Relaxed structures: P4/mbm Ta3B2(110) on Fm-3m TaN(100)

3 cells of Ta3B2(110) on 9 of TaN(100), with [1-11] along [011]; the film is strained by +2.5% and −1.5% in the plane and −0.1% along its normal. The learned potential PET-MAD placed the film on the substrate, for up to three pairs of terminations. DFT then relaxed up to 6 Å on each side of the interface, with the rest of the substrate held and the rest of the film rigid, and the same atoms of each slab alone.

The strained slab of P4/mbm Ta3B2(110) alone (36 B and 54 Ta atoms), relaxed in r2SCAN+rVV10:
90
Lattice="-9.3095 0 0 -3.1032 -9.3095 0 0 0 25.6" pbc="T T F"
B -6.806 -6.226 6.775
B -5.772 -3.123 6.775
B -4.737 -0.02 6.775
Ta -5.891 -8.283 7.446
Ta -8.755 -7.273 7.446
Ta -4.857 -5.179 7.446
Ta -7.721 -4.17 7.446
Ta -3.822 -2.076 7.446
Ta -6.687 -1.067 7.446
B -11.109 -8.081 7.61
B -3.538 -7.475 7.611
B -10.075 -4.978 7.61
B -2.503 -4.372 7.611
B -9.04 -1.874 7.61
B -1.469 -1.269 7.611
B -6.806 -6.226 8.531
B -5.772 -3.123 8.531
B -4.737 -0.02 8.53
Ta -2.151 -6.226 8.945
Ta -1.117 -3.123 8.945
Ta -0.083 -0.02 8.945
Ta -9.9 -8.562 9.635
Ta -4.747 -6.994 9.635
Ta -8.866 -5.459 9.635
Ta -3.712 -3.891 9.635
Ta -7.831 -2.356 9.635
Ta -2.678 -0.788 9.635
Ta -7.323 -7.778 10.285
Ta -6.289 -4.675 10.285
Ta -5.255 -1.572 10.285
B -2.668 -7.778 10.882
B -1.634 -4.675 10.882
B -0.6 -1.572 10.882
B -8.747 -8.992 11.824
Ta -4.643 -8.786 11.809
Ta -10.003 -6.77 11.808
B -5.9 -6.564 11.824
B -7.713 -5.889 11.824
Ta -3.609 -5.683 11.809
Ta -8.969 -3.667 11.808
B -4.865 -3.461 11.824
B -6.678 -2.786 11.824
Ta -2.575 -2.58 11.809
Ta -7.934 -0.563 11.808
B -3.831 -0.357 11.824
B -2.668 -7.778 12.762
B -1.633 -4.675 12.762
B -0.599 -1.572 12.762
Ta -7.324 -7.778 13.359
Ta -6.29 -4.675 13.359
Ta -5.255 -1.571 13.359
Ta -9.91 -8.553 13.993
Ta -4.736 -7.003 13.993
Ta -8.876 -5.449 13.993
Ta -3.702 -3.9 13.993
Ta -7.842 -2.346 13.993
Ta -2.668 -0.797 13.993
Ta -2.151 -6.227 14.603
Ta -1.117 -3.124 14.603
Ta -0.083 -0.021 14.603
B -6.806 -6.228 15.215
B -5.772 -3.125 15.215
B -4.738 -0.022 15.215
Ta -5.849 -8.325 16.166
B -11.065 -8.116 16.178
B -3.581 -7.443 16.178
Ta -8.796 -7.234 16.167
Ta -4.815 -5.222 16.166
B -10.031 -5.013 16.178
B -2.547 -4.34 16.178
Ta -7.761 -4.131 16.167
Ta -3.78 -2.119 16.166
B -8.996 -1.91 16.178
B -1.512 -1.237 16.178
Ta -6.727 -1.028 16.167
B -6.805 -6.227 17.099
B -5.771 -3.124 17.099
B -4.737 -0.021 17.099
Ta -2.152 -6.228 17.606
Ta -1.117 -3.125 17.606
Ta -0.083 -0.022 17.606
Ta -9.907 -8.568 18.429
Ta -4.739 -6.992 18.428
Ta -8.873 -5.465 18.429
Ta -3.705 -3.889 18.428
Ta -7.838 -2.362 18.429
Ta -2.67 -0.786 18.428
Ta -7.322 -7.777 18.799
Ta -6.287 -4.674 18.799
Ta -5.253 -1.571 18.799

The interface (36 B, 54 N and 108 Ta atoms), relaxed in r2SCAN+rVV10:
198
Lattice="-9.3095 0 0 -3.1032 -9.3095 0 0 0 40.32" pbc="T T F"
N -9.587 -6.307 7.403
N -6.484 -6.307 7.403
N -3.381 -6.307 7.403
N -9.587 -3.204 7.403
N -6.484 -3.204 7.403
N -3.381 -3.204 7.403
N -6.484 -0.101 7.403
N -3.381 -0.101 7.403
N -0.277 -0.101 7.403
Ta -11.14 -7.862 7.764
Ta -8.037 -7.862 7.764
Ta -4.934 -7.862 7.764
Ta -8.037 -4.759 7.764
Ta -4.934 -4.759 7.764
Ta -1.831 -4.759 7.764
Ta -8.037 -1.655 7.764
Ta -4.934 -1.655 7.764
Ta -1.831 -1.655 7.764
Ta -9.547 -6.285 9.689
Ta -6.444 -6.285 9.689
Ta -3.341 -6.285 9.689
Ta -9.547 -3.182 9.689
Ta -6.444 -3.182 9.689
Ta -3.341 -3.182 9.689
Ta -6.444 -0.079 9.689
Ta -3.341 -0.079 9.689
Ta -0.238 -0.079 9.689
N -11.098 -7.833 9.941
N -7.995 -7.833 9.941
N -4.892 -7.833 9.941
N -7.995 -4.73 9.941
N -4.892 -4.73 9.941
N -1.789 -4.73 9.941
N -7.995 -1.627 9.941
N -4.892 -1.627 9.941
N -1.789 -1.627 9.941
N -9.61 -6.299 11.944
N -6.507 -6.299 11.944
N -3.404 -6.299 11.944
N -9.61 -3.196 11.944
N -6.507 -3.196 11.944
N -3.404 -3.196 11.944
N -6.507 -0.093 11.944
N -3.404 -0.093 11.944
N -0.301 -0.093 11.944
Ta -11.154 -7.848 12.155
Ta -8.05 -7.848 12.155
Ta -4.947 -7.848 12.155
Ta -8.05 -4.745 12.155
Ta -4.947 -4.745 12.155
Ta -1.844 -4.745 12.155
Ta -8.05 -1.641 12.155
Ta -4.947 -1.641 12.155
Ta -1.844 -1.641 12.155
Ta -3.235 -9.254 14.138
Ta -9.521 -3.156 14.131
Ta -9.601 -9.225 14.175
Ta -3.507 -6.271 14.157
Ta -9.468 -6.238 14.162
Ta -6.36 -6.198 14.176
Ta -6.523 -3.253 14.177
Ta -3.296 -3.014 14.166
Ta -3.365 -0.25 14.184
N -7.876 -7.819 14.305
N -1.836 -4.723 14.316
N -5.079 -1.625 14.275
N -4.977 -7.915 14.376
N -11.116 -7.625 14.383
N -7.963 -1.579 14.386
N -1.628 -1.552 14.385
N -8 -4.734 14.477
N -4.847 -4.582 14.453
N -3.212 -9.299 16.333
N -3.338 -6.322 16.366
N -9.605 -6.176 16.411
N -6.433 -6.245 16.372
N -9.602 -3.191 16.356
N -6.473 -3.162 16.394
N -3.256 -3.063 16.39
Ta -4.859 -1.661 16.429
N -6.446 -0.136 16.443
N -3.361 -0.072 16.441
Ta -10.959 -7.853 16.536
Ta -8.074 -7.767 16.47
Ta -1.919 -4.696 16.5
Ta -4.922 -7.83 16.6
Ta -1.667 -1.473 16.603
Ta -4.876 -4.68 16.706
Ta -8.035 -1.676 16.667
Ta -7.996 -4.716 16.75
N -7.888 -7.873 18.505
N -4.992 -1.551 18.481
Ta -3.494 -9.307 18.563
N -11.174 -7.769 18.626
Ta -3.478 -6.257 18.561
N -1.807 -4.717 18.616
Ta -9.465 -3.192 18.567
Ta -9.455 -6.199 18.661
Ta -3.509 -3.262 18.654
N -1.804 -1.731 18.692
N -5.146 -7.829 18.783
N -7.871 -1.529 18.78
Ta -9.498 -9.201 18.991
N -5.055 -4.904 19.005
N -7.85 -4.539 18.995
Ta -3.395 -0.215 19.043
Ta -6.732 -6.325 19.378
Ta -6.163 -3.112 19.352
Ta -11.865 -7.781 20.795
Ta -1.768 -4.716 20.75
Ta -0.853 -1.628 20.833
Ta -4.439 -5.296 21.13
Ta -8.394 -4.103 21.133
Ta -5.27 -8.429 21.195
Ta -7.472 -0.968 21.223
Ta -9.374 -7.059 21.327
Ta -3.387 -2.348 21.31
Ta -4.825 -0.049 21.977
Ta -6.868 -6.27 22.159
Ta -5.925 -3.121 22.151
B -0.17 -0.045 22.546
B -2.237 -6.248 22.557
B -1.236 -3.156 22.556
Ta -10.601 -8.365 23.499
B -6.481 -8.181 23.489
B -8.314 -7.51 23.518
Ta -4.215 -7.258 23.464
Ta -9.576 -5.25 23.502
B -5.446 -5.037 23.518
B -7.337 -4.353 23.517
Ta -3.208 -4.148 23.495
Ta -8.559 -2.141 23.474
B -4.455 -1.894 23.513
B -6.286 -1.218 23.497
Ta -2.166 -1.035 23.494
B -2.246 -6.248 24.44
B -1.228 -3.149 24.441
B -0.179 -0.044 24.437
Ta -6.898 -6.258 25.075
Ta -5.877 -3.14 25.074
Ta -4.832 -0.045 25.053
Ta -5.345 -8.577 25.674
Ta -9.489 -7.03 25.678
Ta -4.316 -5.477 25.674
Ta -8.462 -3.921 25.677
Ta -3.284 -2.369 25.676
Ta -7.427 -0.821 25.678
Ta -2.767 -7.802 26.313
Ta -1.732 -4.699 26.313
Ta -0.698 -1.596 26.313
B -7.421 -7.803 26.911
B -6.387 -4.7 26.911
B -5.352 -1.596 26.911
B -4.182 -9.021 27.858
Ta -9.405 -8.809 27.859
Ta -5.437 -6.796 27.858
B -10.662 -6.582 27.858
B -3.147 -5.917 27.858
Ta -8.371 -5.706 27.859
Ta -4.403 -3.693 27.858
B -9.628 -3.479 27.858
B -2.113 -2.814 27.858
Ta -7.336 -2.602 27.859
Ta -3.369 -0.59 27.858
B -8.594 -0.376 27.858
B -7.422 -7.802 28.799
B -6.387 -4.699 28.799
B -5.353 -1.595 28.799
Ta -2.768 -7.801 29.391
Ta -1.733 -4.698 29.391
Ta -0.699 -1.595 29.391
Ta -5.34 -8.589 30.045
Ta -9.505 -7.014 30.045
Ta -4.305 -5.486 30.045
Ta -8.47 -3.911 30.045
Ta -3.271 -2.383 30.045
Ta -7.436 -0.808 30.045
Ta -6.905 -6.252 30.726
Ta -5.871 -3.149 30.726
Ta -4.837 -0.046 30.726
B -2.251 -6.252 31.157
B -1.216 -3.149 31.157
B -0.182 -0.046 31.157
B -6.528 -8.12 32.057
B -8.316 -7.488 32.057
B -5.494 -5.016 32.057
B -7.282 -4.385 32.057
B -4.459 -1.913 32.057
B -6.247 -1.282 32.057
Ta -10.637 -8.315 32.253
Ta -4.207 -7.291 32.255
Ta -9.602 -5.212 32.253
Ta -3.173 -4.188 32.255
Ta -8.568 -2.108 32.253
Ta -2.138 -1.085 32.255
B -2.246 -6.25 32.879
B -1.211 -3.147 32.879
B -0.177 -0.044 32.879

The strained slab of P4/mbm Ta3B2(110) alone (36 B and 54 Ta atoms), relaxed in r2SCAN+rVV10:
90
Lattice="-9.3095 0 0 -3.1032 -9.3095 0 0 0 25.6" pbc="T T F"
Ta -2.814 -7.833 6.803
Ta -1.78 -4.73 6.803
Ta -0.745 -1.627 6.803
Ta -5.376 -8.634 7.175
Ta -9.562 -7.032 7.175
Ta -4.342 -5.53 7.175
Ta -8.527 -3.929 7.175
Ta -3.307 -2.427 7.175
Ta -7.493 -0.826 7.175
Ta -6.951 -6.281 7.983
Ta -5.917 -3.178 7.983
Ta -4.883 -0.075 7.983
B -2.297 -6.282 8.499
B -1.262 -3.179 8.499
B -0.228 -0.075 8.499
Ta -10.653 -8.376 9.429
B -6.547 -8.179 9.398
B -8.39 -7.487 9.398
Ta -4.284 -7.29 9.429
Ta -9.618 -5.273 9.429
B -5.513 -5.076 9.398
B -7.356 -4.384 9.398
Ta -3.25 -4.187 9.429
Ta -8.584 -2.17 9.429
B -4.479 -1.973 9.398
B -6.321 -1.281 9.398
Ta -2.216 -1.084 9.429
B -2.297 -6.282 10.385
B -1.262 -3.179 10.385
B -0.228 -0.075 10.385
Ta -6.951 -6.282 10.972
Ta -5.917 -3.179 10.972
Ta -4.883 -0.075 10.972
Ta -5.404 -8.607 11.6
Ta -9.534 -7.059 11.6
Ta -4.369 -5.504 11.6
Ta -8.499 -3.956 11.6
Ta -3.335 -2.401 11.6
Ta -7.465 -0.853 11.6
Ta -2.814 -7.833 12.237
Ta -1.78 -4.73 12.237
Ta -0.745 -1.627 12.237
B -7.468 -7.834 12.835
B -6.434 -4.73 12.835
B -5.399 -1.627 12.835
B -4.229 -9.052 13.782
Ta -9.452 -8.84 13.782
Ta -5.484 -6.827 13.782
B -10.709 -6.613 13.782
B -3.194 -5.948 13.782
Ta -8.418 -5.736 13.782
Ta -4.45 -3.724 13.782
B -9.675 -3.51 13.782
B -2.16 -2.845 13.782
Ta -7.383 -2.633 13.782
Ta -3.416 -0.621 13.782
B -8.641 -0.407 13.782
B -7.469 -7.832 14.722
B -6.435 -4.729 14.722
B -5.4 -1.626 14.722
Ta -2.814 -7.832 15.314
Ta -1.78 -4.729 15.314
Ta -0.746 -1.626 15.314
Ta -5.387 -8.62 15.969
Ta -9.552 -7.045 15.968
Ta -4.352 -5.517 15.969
Ta -8.517 -3.942 15.968
Ta -3.318 -2.414 15.969
Ta -7.483 -0.839 15.968
Ta -6.952 -6.283 16.65
Ta -5.918 -3.18 16.65
Ta -4.884 -0.077 16.65
B -2.297 -6.283 17.081
B -1.263 -3.18 17.081
B -0.229 -0.077 17.081
B -6.575 -8.15 17.981
B -8.363 -7.519 17.981
B -5.541 -5.047 17.981
B -7.329 -4.416 17.981
B -4.506 -1.944 17.981
B -6.294 -1.313 17.981
Ta -10.684 -8.346 18.176
Ta -4.254 -7.322 18.178
Ta -9.649 -5.242 18.176
Ta -3.22 -4.219 18.178
Ta -8.615 -2.139 18.176
Ta -2.185 -1.115 18.178
B -2.293 -6.281 18.802
B -1.258 -3.178 18.802
B -0.224 -0.075 18.802

The interface (36 B, 54 N and 108 Ta atoms), relaxed in r2SCAN+rVV10:
198
Lattice="-9.3095 0 0 -3.1032 -9.3095 0 0 0 40.32" pbc="T T F"
N -9.587 -6.307 7.141
N -6.484 -6.307 7.141
N -3.381 -6.307 7.141
N -9.587 -3.204 7.141
N -6.484 -3.204 7.141
N -3.381 -3.204 7.141
N -6.484 -0.101 7.141
N -3.381 -0.101 7.141
N -0.277 -0.101 7.141
Ta -11.14 -7.862 7.502
Ta -8.037 -7.862 7.502
Ta -4.934 -7.862 7.502
Ta -8.037 -4.759 7.502
Ta -4.934 -4.759 7.502
Ta -1.831 -4.759 7.502
Ta -8.037 -1.655 7.502
Ta -4.934 -1.655 7.502
Ta -1.831 -1.655 7.502
Ta -9.547 -6.285 9.427
Ta -6.444 -6.285 9.427
Ta -3.341 -6.285 9.427
Ta -9.547 -3.182 9.427
Ta -6.444 -3.182 9.427
Ta -3.341 -3.182 9.427
Ta -6.444 -0.079 9.427
Ta -3.341 -0.079 9.427
Ta -0.238 -0.079 9.427
N -11.098 -7.833 9.678
N -7.995 -7.833 9.678
N -4.892 -7.833 9.678
N -7.995 -4.73 9.678
N -4.892 -4.73 9.678
N -1.789 -4.73 9.678
N -7.995 -1.627 9.678
N -4.892 -1.627 9.678
N -1.789 -1.627 9.678
N -9.61 -6.299 11.682
N -6.507 -6.299 11.682
N -3.404 -6.299 11.682
N -9.61 -3.196 11.682
N -6.507 -3.196 11.682
N -3.404 -3.196 11.682
N -6.507 -0.093 11.682
N -3.404 -0.093 11.682
N -0.301 -0.093 11.682
Ta -11.154 -7.848 11.893
Ta -8.05 -7.848 11.893
Ta -4.947 -7.848 11.893
Ta -8.05 -4.745 11.893
Ta -4.947 -4.745 11.893
Ta -1.844 -4.745 11.893
Ta -8.05 -1.641 11.893
Ta -4.947 -1.641 11.893
Ta -1.844 -1.641 11.893
Ta -6.338 -9.278 13.863
Ta -6.525 -6.345 13.894
Ta -9.409 -6.248 13.884
Ta -3.245 -3.277 13.873
Ta -9.515 -3.196 13.871
Ta -6.416 -2.992 13.908
Ta -6.469 -0.207 13.924
Ta -0.246 -0.016 13.876
N -4.964 -4.709 14.015
N -4.697 -1.607 14.043
N -8.045 -7.941 14.125
N -11.013 -7.819 14.092
N -4.832 -7.727 14.115
Ta -3.27 -6.226 14.091
N -1.64 -4.751 14.146
N -1.758 -1.631 14.112
N -7.902 -4.636 14.159
N -8.109 -1.604 14.169
N -6.32 -9.291 16.011
N -6.427 -6.301 16.049
N -6.391 -3.148 16.093
N -9.63 -9.304 16.192
N -9.472 -6.272 16.222
Ta -4.74 -4.819 16.174
N -3.336 -3.163 16.181
Ta -4.896 -1.477 16.197
N -0.253 -0.024 16.171
Ta -7.98 -7.912 16.332
Ta -11.204 -7.692 16.34
Ta -4.665 -7.604 16.294
Ta -1.868 -4.91 16.305
Ta -7.976 -4.651 16.349
N -9.596 -3.218 16.271
Ta -1.836 -1.608 16.331
Ta -8.022 -1.571 16.378
N -3.27 -6.253 17.249
Ta -3.262 -0.063 18.148
Ta -6.455 -6.05 18.208
N -5.058 -4.432 18.176
N -4.888 -1.544 18.241
Ta -6.6 -2.944 18.331
N -4.912 -7.834 18.413
Ta -3.105 -3.535 18.371
Ta -0.325 -0.293 18.372
Ta -9.818 -9.306 18.463
Ta -9.515 -6.304 18.453
N -10.838 -4.721 18.517
Ta -9.42 -3.026 18.504
N -7.858 -7.825 18.571
N -1.97 -1.784 18.595
N -8.039 -4.672 18.663
Ta -3.14 -6.88 19.439
N -8.07 -1.475 19.441
N -10.462 -7.587 19.896
Ta -5.009 -4.504 20.241
Ta -4.23 -1.468 20.208
Ta -6.004 -7.632 20.267
Ta -7.631 -5.121 20.829
Ta -8.739 -8.201 20.928
Ta -6.775 -2.035 21.019
B -3.977 -8.277 21.422
B -3.006 -5.235 21.47
B -2 -2.088 21.628
Ta -11.272 -7.278 22.18
B -7.229 -7.056 22.342
Ta -10.328 -4.151 22.298
Ta -9.306 -1.078 22.298
B -8.997 -6.389 22.393
Ta -4.931 -6.241 22.385
B -6.227 -3.991 22.372
B -7.995 -3.364 22.439
Ta -3.906 -3.15 22.395
B -5.205 -0.861 22.375
B -6.955 -0.208 22.438
Ta -2.863 -0.025 22.362
B -3.94 -8.316 23.269
B -2.928 -5.232 23.307
B -1.92 -2.11 23.392
Ta -8.64 -8.299 23.912
Ta -7.604 -5.219 23.907
Ta -6.577 -2.108 23.945
Ta -11.24 -9.08 24.504
Ta -6.042 -7.541 24.533
Ta -10.201 -5.98 24.494
Ta -5.019 -4.444 24.541
Ta -9.171 -2.879 24.502
Ta -3.989 -1.326 24.542
Ta -3.458 -6.766 25.17
Ta -2.427 -3.671 25.168
Ta -1.395 -0.55 25.168
B -8.129 -6.758 25.772
B -7.097 -3.659 25.774
B -6.063 -0.547 25.769
Ta -7.172 -8.861 26.705
B -3.087 -8.647 26.704
B -4.882 -7.982 26.704
Ta -10.105 -7.77 26.705
Ta -6.137 -5.758 26.705
B -2.053 -5.543 26.704
B -3.847 -4.879 26.704
Ta -9.07 -4.667 26.705
Ta -5.103 -2.654 26.705
B -1.018 -2.44 26.704
B -2.813 -1.776 26.704
Ta -8.036 -1.564 26.705
B -8.121 -6.763 27.653
B -7.087 -3.66 27.653
B -6.052 -0.557 27.653
Ta -3.456 -6.763 28.235
Ta -2.422 -3.66 28.235
Ta -1.387 -0.557 28.235
Ta -11.227 -9.085 28.932
Ta -6.056 -7.538 28.854
Ta -10.193 -5.982 28.932
Ta -5.022 -4.435 28.854
Ta -9.159 -2.879 28.932
Ta -3.988 -1.332 28.854
Ta -8.633 -8.324 29.507
Ta -7.599 -5.221 29.507
Ta -6.565 -2.118 29.507
B -3.962 -8.316 30.038
B -2.928 -5.213 30.038
B -1.894 -2.11 30.038
Ta -5.995 -9.304 31.006
B -7.208 -7.114 31.042
B -9.016 -6.459 31.04
Ta -4.96 -6.201 31.006
B -6.174 -4.011 31.042
B -7.982 -3.356 31.04
Ta -3.926 -3.098 31.006
B -5.139 -0.907 31.042
B -6.948 -0.253 31.04
Ta -11.394 -7.248 31.134
Ta -10.36 -4.145 31.134
Ta -9.326 -1.042 31.134
B -4.074 -8.262 31.802
B -3.039 -5.159 31.802
B -2.005 -2.056 31.802
Ta -8.565 -8.367 32.444
Ta -7.53 -5.263 32.444
Ta -6.496 -2.16 32.444
Ta -6.005 -7.544 33.117
Ta -4.97 -4.441 33.117
Ta -3.936 -1.337 33.117

The strained slab of P4/mbm Ta3B2(110) alone (36 B and 54 Ta atoms), relaxed in r2SCAN+rVV10:
90
Lattice="-9.3095 0 0 -3.1032 -9.3095 0 0 0 25.92" pbc="T T F"
Ta -6.524 -7.475 6.504
Ta -5.489 -4.372 6.504
Ta -4.455 -1.269 6.504
Ta -8.976 -8.339 7.179
Ta -7.941 -5.235 7.179
Ta -6.907 -2.132 7.179
B -4.497 -8.217 7.878
B -3.462 -5.114 7.878
B -2.428 -2.011 7.878
Ta -6.419 -9.267 8.643
Ta -2.522 -7.198 8.557
B -7.646 -7.074 8.607
B -9.439 -6.42 8.566
Ta -5.385 -6.164 8.643
Ta -1.487 -4.095 8.557
B -6.612 -3.971 8.607
B -8.404 -3.317 8.566
Ta -4.35 -3.061 8.643
Ta -0.453 -0.992 8.557
B -5.578 -0.868 8.607
B -7.37 -0.214 8.566
B -4.423 -8.26 9.645
B -3.388 -5.157 9.645
B -2.354 -2.054 9.645
Ta -9.073 -8.282 10.151
Ta -8.038 -5.179 10.151
Ta -7.004 -2.076 10.151
Ta -11.659 -9.045 10.734
Ta -10.624 -5.942 10.734
Ta -9.59 -2.839 10.734
Ta -6.494 -7.495 10.804
Ta -5.459 -4.392 10.804
Ta -4.425 -1.289 10.804
Ta -3.889 -6.721 11.44
Ta -2.855 -3.618 11.44
Ta -1.821 -0.515 11.44
B -8.568 -6.719 12.017
B -7.533 -3.615 12.017
B -6.499 -0.512 12.017
Ta -7.605 -8.82 12.959
B -3.521 -8.606 12.959
B -5.315 -7.942 12.959
Ta -10.538 -7.73 12.96
Ta -6.571 -5.717 12.959
B -2.486 -5.503 12.959
B -4.281 -4.839 12.959
Ta -9.504 -4.627 12.96
Ta -5.536 -2.614 12.959
B -1.452 -2.4 12.959
B -3.246 -1.736 12.959
Ta -8.47 -1.524 12.96
B -8.555 -6.723 13.908
B -7.52 -3.62 13.908
B -6.486 -0.517 13.908
Ta -3.89 -6.723 14.489
Ta -2.855 -3.62 14.489
Ta -1.821 -0.517 14.489
Ta -6.49 -7.498 15.109
Ta -5.455 -4.395 15.109
Ta -4.421 -1.291 15.109
Ta -11.661 -9.045 15.187
Ta -10.627 -5.942 15.187
Ta -9.592 -2.839 15.187
Ta -9.067 -8.284 15.762
Ta -8.033 -5.181 15.762
Ta -6.998 -2.078 15.762
B -4.396 -8.276 16.293
B -3.362 -5.173 16.293
B -2.327 -2.07 16.293
Ta -6.428 -9.264 17.261
B -7.642 -7.074 17.297
B -9.45 -6.419 17.295
Ta -5.394 -6.161 17.261
B -6.607 -3.97 17.297
B -8.415 -3.316 17.295
Ta -4.359 -3.058 17.261
B -5.573 -0.867 17.297
B -7.381 -0.213 17.295
Ta -2.518 -7.208 17.388
Ta -1.484 -4.104 17.388
Ta -0.45 -1.001 17.388
B -4.507 -8.222 18.056
B -3.473 -5.119 18.056
B -2.438 -2.016 18.056
Ta -8.998 -8.326 18.698
Ta -7.964 -5.223 18.698
Ta -6.929 -2.12 18.698
Ta -6.438 -7.503 19.372
Ta -5.404 -4.4 19.372
Ta -4.369 -1.297 19.372
